Relaxed surfaces of Sb2SiTe4 (R-3m)

Miller indices refer to the conventional cell with roughly a = 4.3 Å, c = 42.0 Å. A slab's termination, or an adsorbate's site, needn't be the most stable one. Unless it was free, the lattice is the bulk crystal's, which may come from another functional.

A (0001) slab (Sb2SiTe4), relaxed in r2SCAN+rVV10:
7
Lattice="4.2198 0 0 -2.1099 3.6545 0 0 0 25.0076" pbc="T T F"
Te 0 0 7.15
Sb 0 2.436 8.86
Te 2.11 1.218 10.905
Si 0 0 12.504
Te 0 2.436 14.103
Sb 2.11 1.218 16.147
Te 0 0 17.857
